Relaxed structures: R-3m RbDyO2(0001) on P63/mmc WSe2(0001)

2 cells of RbDyO2(0001) on 2 of WSe2(0001), with [11-20] along [11-20]; the film is strained by −4.8% and −4.8% in the plane and +2.3% along its normal. The learned potential PET-MAD placed the film on the substrate, for up to three pairs of terminations. DFT then relaxed up to 6 Å on each side of the interface, with the rest of the substrate held and the rest of the film rigid, and the same atoms of each slab alone.

The interface (6 Dy, 12 O, 6 Rb, 16 Se and 8 W atoms), relaxed in r2SCAN+rVV10:
48
Lattice="3.2993 0 0 0 5.7146 0 0 0 60.48" pbc="T T F"
Se 1.656 0.946 7.33
Se 0.006 3.803 7.33
W 0.004 1.898 8.994
W 1.653 4.755 8.994
Se 1.653 0.945 10.654
Se 0.004 3.803 10.654
Se 0 1.905 13.97
Se 1.65 4.762 13.97
W 1.65 0.952 15.636
W 0 3.81 15.636
Se 0 1.905 17.302
Se 1.65 4.762 17.302
Se 1.65 0.952 20.512
Se 0 3.81 20.512
W 0 1.905 22.178
W 1.65 4.762 22.178
Se 1.65 0.952 23.844
Se 0 3.81 23.844
Se 3.26 1.932 27.125
Se 1.61 4.79 27.131
W 1.61 0.987 28.799
W 3.259 3.831 28.798
Se 3.259 1.93 30.472
Se 1.609 4.793 30.458
Rb 3.251 4.06 33.734
O 1.6 3.045 35.596
O 3.25 0.061 35.698
Dy 3.25 2.014 36.734
Dy 1.6 4.885 36.901
O 1.6 1.111 38.012
O 3.25 3.89 38.071
Rb 3.249 0.118 40.135
Rb 1.6 2.975 40.135
O 3.248 2.023 42.246
O 1.599 4.88 42.246
Dy 1.599 1.07 43.449
Dy 3.249 3.928 43.449
O 3.249 0.118 44.652
O 1.599 2.976 44.652
Rb 3.249 2.022 46.762
Rb 1.6 4.88 46.762
O 3.246 3.958 48.824
O 1.596 1.035 48.872
Dy 1.599 2.967 50.004
Dy 3.248 0.126 50.147
O 3.248 2.073 51.204
O 1.598 4.819 51.292
Rb 3.248 3.806 53.16

The strained slab of R-3m RbDyO2(0001) alone (6 Dy, 12 O and 6 Rb atoms), relaxed in r2SCAN+rVV10:
24
Lattice="3.2993 0 0 0 5.7146 0 0 0 33.6" pbc="T T F"
Rb 3.246 4.078 7.144
O 1.597 3.058 8.926
O 3.246 0.074 9.035
Dy 3.246 2.023 10.091
Dy 1.597 4.899 10.26
O 1.597 1.125 11.353
O 3.246 3.901 11.41
Rb 3.247 0.13 13.489
Rb 1.597 2.987 13.489
O 3.246 2.035 15.6
O 1.596 4.892 15.6
Dy 1.596 1.082 16.802
Dy 3.246 3.94 16.802
O 3.246 0.13 18.006
O 1.596 2.988 18.006
Rb 3.247 2.034 20.115
Rb 1.597 4.892 20.115
O 1.594 1.047 22.226
O 3.243 3.97 22.177
Dy 1.596 2.979 23.357
Dy 3.245 0.138 23.501
O 3.245 2.085 24.557
O 1.595 4.831 24.646
Rb 3.245 3.818 26.514
